Relaxed structures: Fddd TiGe2(111) on Pm-3n W(100)

4 cells of TiGe2(111) on 4 of W(100), with [1-10] along [010]; the film is strained by +3.3% and +1.3% in the plane and −1.2% along its normal. The learned potential PET-MAD placed the film on the substrate, for up to three pairs of terminations. DFT then relaxed up to 6 Å on each side of the interface, with the rest of the substrate held and the rest of the film rigid, and the same atoms of each slab alone.

The interface (48 Ge, 24 Ti and 80 W atoms), relaxed in r2SCAN+rVV10:
152
Lattice="5.037 0 0 0 20.1482 0 0 0 38.4" pbc="T T F"
W 5.032 2.516 7.57
W 5.032 7.553 7.57
W 5.032 12.59 7.57
W 5.032 17.627 7.57
W 0.002 0 8.533
W 0.002 5.037 8.533
W 0.002 10.074 8.533
W 0.002 15.111 8.533
W 2.521 1.248 8.773
W 2.522 3.786 8.774
W 2.521 6.285 8.773
W 2.522 8.823 8.774
W 2.521 11.322 8.773
W 2.522 13.86 8.774
W 2.521 16.359 8.773
W 2.522 18.897 8.774
W 0 2.517 9.949
W 0 7.554 9.949
W 0 12.591 9.949
W 0 17.628 9.949
W 1.252 0 11.199
W 2.519 2.519 11.221
W 1.252 5.037 11.199
W 3.79 5.035 11.199
W 2.519 7.556 11.221
W 1.252 10.074 11.199
W 3.79 10.072 11.199
W 2.519 12.593 11.221
W 1.252 15.111 11.199
W 3.79 15.109 11.199
W 2.519 17.631 11.221
W 3.79 20.146 11.199
W 0.001 2.517 12.486
W 0.001 7.554 12.486
W 0.001 12.591 12.486
W 0.001 17.628 12.486
W 0 0 13.726
W 2.519 1.259 13.726
W 2.519 3.778 13.726
W 0 5.037 13.726
W 2.519 6.296 13.726
W 2.519 8.815 13.726
W 0 10.074 13.726
W 2.519 11.333 13.726
W 2.519 13.852 13.726
W 0 15.111 13.726
W 2.519 16.37 13.726
W 2.519 18.889 13.726
W 5.014 2.516 15.039
W 0.006 12.594 15.023
W 0.009 17.625 15.018
W 0.002 7.551 15.055
W 3.761 0 16.245
W 2.475 2.518 16.203
W 1.218 5.035 16.244
W 3.758 5.029 16.241
W 2.528 7.555 16.194
W 1.289 10.076 16.235
W 3.828 10.073 16.218
W 2.531 12.593 16.199
W 1.273 15.113 16.239
W 3.81 15.111 16.248
W 2.548 17.628 16.205
W 1.222 20.128 16.247
W 4.95 2.488 17.643
W 0.02 12.604 17.582
W 0.066 17.614 17.563
W 0.038 7.543 17.667
W 2.678 8.851 18.523
W 2.374 1.215 18.569
W 2.353 3.774 18.595
W 2.538 6.266 18.588
W 2.603 11.353 18.647
W 2.577 13.861 18.563
W 2.532 16.36 18.64
W 2.543 18.866 18.631
W 4.865 4.984 18.842
W 0.16 10.113 18.821
W 4.957 0.036 18.928
W 0.074 15.134 18.948
Ge 4.443 17.69 20.041
Ge 0.787 12.686 20.07
Ge 3.918 2.483 20.158
Ge 1.113 7.792 20.173
Ge 1.351 5.006 20.801
Ge 3.622 9.965 20.793
Ge 3.123 15.045 20.909
Ge 1.784 19.983 20.873
Ti 3.833 7.338 20.968
Ti 1.171 2.369 21.058
Ti 3.278 12.465 21.222
Ti 1.816 17.343 21.224
Ti 3.323 4.181 22.213
Ti 0.647 14.327 22.186
Ti 4.395 19.259 22.165
Ti 1.713 9.229 22.315
Ge 0.601 11.603 22.471
Ge 4.44 16.611 22.53
Ge 3.195 1.426 22.551
Ge 2.015 6.529 22.713
Ge 0.739 3.548 23.399
Ge 4.343 8.596 23.39
Ge 3.196 13.675 23.487
Ge 1.927 18.659 23.467
Ge 0.742 0.871 23.753
Ge 4.513 5.937 23.754
Ge 3.146 10.954 23.779
Ge 1.913 15.971 23.816
Ge 3.268 2.864 24.704
Ge 0.661 12.925 24.698
Ge 4.43 17.962 24.735
Ge 1.846 7.915 24.829
Ti 3.25 0.183 25.036
Ti 0.657 10.259 25.049
Ti 1.983 5.218 25.056
Ti 4.482 15.299 25.071
Ti 0.698 2.191 26.052
Ti 4.476 7.228 26.052
Ti 3.216 12.265 26.052
Ti 1.957 17.302 26.052
Ge 4.481 4.523 26.322
Ge 3.221 9.56 26.322
Ge 1.962 14.597 26.322
Ge 0.703 19.634 26.322
Ge 3.238 1.522 27.333
Ge 1.978 6.559 27.333
Ge 0.719 11.596 27.333
Ge 4.497 16.633 27.333
Ge 1.993 3.879 27.634
Ge 0.733 8.916 27.634
Ge 4.511 13.953 27.634
Ge 3.252 18.99 27.634
Ge 0.751 0.896 28.448
Ge 4.529 5.933 28.448
Ge 3.269 10.97 28.448
Ge 2.01 16.007 28.448
Ti 4.548 3.219 28.916
Ti 3.289 8.256 28.916
Ti 2.03 13.293 28.916
Ti 0.77 18.331 28.916
Ti 3.216 0.216 29.841
Ti 1.957 5.253 29.841
Ti 0.698 10.29 29.841
Ti 4.476 15.327 29.841
Ge 2.147 2.661 30.205
Ge 0.887 7.698 30.205
Ge 4.665 12.735 30.205
Ge 3.406 17.772 30.205
Ge 0.651 0.381 30.86
Ge 4.429 5.418 30.86
Ge 3.17 10.455 30.86
Ge 1.91 15.492 30.86

The strained slab of Fddd TiGe2(111) alone (48 Ge and 24 Ti atoms), relaxed in r2SCAN+rVV10:
72
Lattice="5.037 0 0 0 20.1482 0 0 0 24" pbc="T T F"
Ge 3.351 1.817 6.647
Ge 2.093 6.855 6.647
Ge 0.833 11.893 6.647
Ge 4.611 16.929 6.646
Ge 0.613 4.634 7.271
Ge 4.391 9.671 7.271
Ge 3.131 14.708 7.271
Ge 1.872 19.745 7.271
Ti 0.789 2.056 7.711
Ti 4.567 7.093 7.711
Ti 3.308 12.13 7.711
Ti 2.049 17.167 7.711
Ti 3.233 4.141 8.639
Ti 1.974 9.178 8.64
Ti 0.714 14.215 8.64
Ti 4.492 19.253 8.639
Ge 3.257 1.422 9.066
Ge 1.998 6.459 9.066
Ge 0.739 11.496 9.066
Ge 4.517 16.533 9.066
Ge 0.736 3.532 9.873
Ge 4.514 8.569 9.873
Ge 3.254 13.606 9.873
Ge 1.995 18.643 9.873
Ge 0.779 0.828 10.21
Ge 4.557 5.865 10.21
Ge 3.297 10.902 10.209
Ge 2.038 15.939 10.21
Ge 3.274 2.825 11.202
Ge 2.015 7.862 11.202
Ge 0.756 12.899 11.202
Ge 4.534 17.937 11.202
Ti 3.307 0.127 11.489
Ti 2.048 5.164 11.489
Ti 0.789 10.201 11.489
Ti 4.567 15.238 11.489
Ti 0.801 2.133 12.512
Ti 4.579 7.17 12.512
Ti 3.32 12.207 12.512
Ti 2.061 17.244 12.512
Ge 4.585 4.464 12.781
Ge 3.325 9.501 12.781
Ge 2.066 14.538 12.781
Ge 0.807 19.575 12.781
Ge 3.341 1.464 13.793
Ge 2.082 6.501 13.793
Ge 0.823 11.538 13.793
Ge 4.601 16.575 13.793
Ge 2.096 3.82 14.094
Ge 0.837 8.857 14.094
Ge 4.615 13.895 14.094
Ge 3.356 18.932 14.094
Ge 0.854 0.837 14.908
Ge 4.632 5.874 14.908
Ge 3.373 10.911 14.908
Ge 2.114 15.948 14.908
Ti 4.652 3.161 15.375
Ti 3.393 8.198 15.375
Ti 2.133 13.235 15.375
Ti 0.874 18.272 15.375
Ti 3.32 0.157 16.301
Ti 2.061 5.194 16.301
Ti 0.801 10.231 16.301
Ti 4.579 15.268 16.301
Ge 2.25 2.603 16.664
Ge 0.991 7.64 16.664
Ge 4.769 12.677 16.664
Ge 3.509 17.714 16.664
Ge 0.755 0.322 17.32
Ge 4.533 5.359 17.32
Ge 3.273 10.396 17.32
Ge 2.014 15.434 17.32

The interface (48 Ge, 24 Ti and 80 W atoms), relaxed in r2SCAN+rVV10:
152
Lattice="5.037 0 0 0 20.1482 0 0 0 35.84" pbc="T T F"
W 2.52 2.518 6.6
W 2.52 7.555 6.6
W 2.52 12.592 6.6
W 2.52 17.63 6.6
W 3.787 0.003 6.721
W 1.271 5.031 6.724
W 3.787 5.04 6.721
W 1.271 10.068 6.724
W 3.787 10.077 6.721
W 1.271 15.105 6.724
W 3.787 15.114 6.721
W 1.271 20.142 6.724
W 0 2.517 7.584
W 0 7.554 7.584
W 0 12.591 7.584
W 0 17.628 7.584
W 0.002 0 9.058
W 2.518 1.267 9.052
W 2.521 3.767 9.052
W 0.002 5.037 9.058
W 2.518 6.304 9.052
W 2.521 8.803 9.052
W 0.002 10.074 9.058
W 2.518 11.341 9.052
W 2.521 13.841 9.052
W 0.002 15.111 9.058
W 2.518 16.378 9.052
W 2.521 18.878 9.052
W 0.001 2.518 10.225
W 0.001 7.555 10.225
W 0.001 12.592 10.225
W 0.001 17.63 10.225
W 1.259 0 11.528
W 3.778 0 11.528
W 2.519 2.518 11.528
W 1.259 5.037 11.528
W 3.778 5.037 11.528
W 2.519 7.556 11.528
W 1.259 10.074 11.528
W 3.778 10.074 11.528
W 2.519 12.593 11.528
W 1.259 15.111 11.528
W 3.778 15.111 11.528
W 2.519 17.63 11.528
W 5.036 2.515 12.789
W 5.034 7.547 12.781
W 0.005 12.599 12.768
W 0.003 17.634 12.787
W 5.035 -0.001 14.03
W 2.508 3.767 14.042
W 5.03 5.025 14.04
W 2.514 6.29 14.045
W 2.514 8.805 14.032
W 5.032 10.067 14.028
W 2.518 11.336 14.027
W 2.531 13.871 14.008
W 0.016 15.122 14.037
W 2.535 16.384 14.046
W 2.521 18.895 14.034
W 2.519 1.262 14.055
W 5.033 7.548 15.34
W 5.036 12.595 15.311
W 5.023 2.495 15.352
W 0.013 17.64 15.351
W 2.538 12.629 16.445
W 1.271 4.992 16.502
W 3.777 4.982 16.494
W 2.506 7.527 16.516
W 1.236 10.068 16.468
W 3.771 10.055 16.507
W 1.308 15.123 16.49
W 3.823 15.116 16.523
W 2.55 17.671 16.532
W 1.25 20.134 16.488
W 3.745 20.132 16.513
W 2.482 2.531 16.578
W 0.043 12.583 17.832
W 5.008 7.588 17.919
W 0.091 17.556 17.95
W 4.956 2.469 17.956
Ge 2.485 11.356 18.578
Ge 2.594 6.161 18.743
Ge 2.249 8.866 18.722
Ge 2.746 16.402 18.696
Ge 2.425 1.208 18.769
Ge 0.023 4.984 18.777
Ge 5.023 20.031 18.76
Ge 0.131 14.949 18.932
Ti 2.651 13.877 18.991
Ti 4.975 10.095 19.136
Ti 2.184 3.702 19.53
Ti 2.704 18.837 19.488
Ge 4.457 3.088 20.694
Ge 3.729 8.288 20.739
Ge 0.319 18.274 20.714
Ti 0.761 0.895 20.866
Ti 4.242 5.851 20.942
Ti 1.596 15.939 20.917
Ti 2.921 10.871 20.988
Ge 1.633 13.204 21.203
Ge 4.144 15.259 21.747
Ge 3.146 0.175 21.847
Ge 1.81 5.208 21.849
Ge 0.482 10.268 21.827
Ge 1.978 2.593 22.248
Ge 2.981 17.69 22.182
Ge 4.301 12.648 22.263
Ge 0.652 7.491 22.365
Ge 0.591 19.564 23.128
Ge 4.465 4.431 23.154
Ge 3.088 9.492 23.22
Ge 1.762 14.596 23.285
Ti 4.478 1.801 23.486
Ti 3.186 6.832 23.501
Ti 1.851 11.911 23.549
Ti 0.529 16.93 23.475
Ti 1.871 3.817 24.52
Ti 0.612 8.854 24.52
Ti 4.39 13.891 24.52
Ti 3.131 18.928 24.52
Ge 1.877 1.111 24.789
Ge 0.618 6.148 24.789
Ge 4.395 11.185 24.789
Ge 3.136 16.222 24.789
Ge 4.412 3.148 25.801
Ge 3.152 8.185 25.801
Ge 1.893 13.222 25.801
Ge 0.634 18.259 25.801
Ge 4.426 0.467 26.101
Ge 3.167 5.504 26.101
Ge 1.907 10.541 26.101
Ge 0.648 15.579 26.101
Ge 1.925 2.521 26.916
Ge 0.665 7.558 26.916
Ge 4.443 12.595 26.916
Ge 3.184 17.632 26.916
Ti 0.685 4.845 27.383
Ti 4.463 9.882 27.383
Ti 3.203 14.919 27.383
Ti 1.944 19.956 27.383
Ti 4.39 1.841 28.308
Ti 3.131 6.878 28.308
Ti 1.871 11.915 28.308
Ti 0.612 16.952 28.308
Ge 3.321 4.287 28.672
Ge 2.061 9.323 28.672
Ge 0.802 14.361 28.672
Ge 4.58 19.398 28.672
Ge 1.825 2.006 29.328
Ge 0.566 7.043 29.328
Ge 4.344 12.08 29.328
Ge 3.084 17.117 29.328
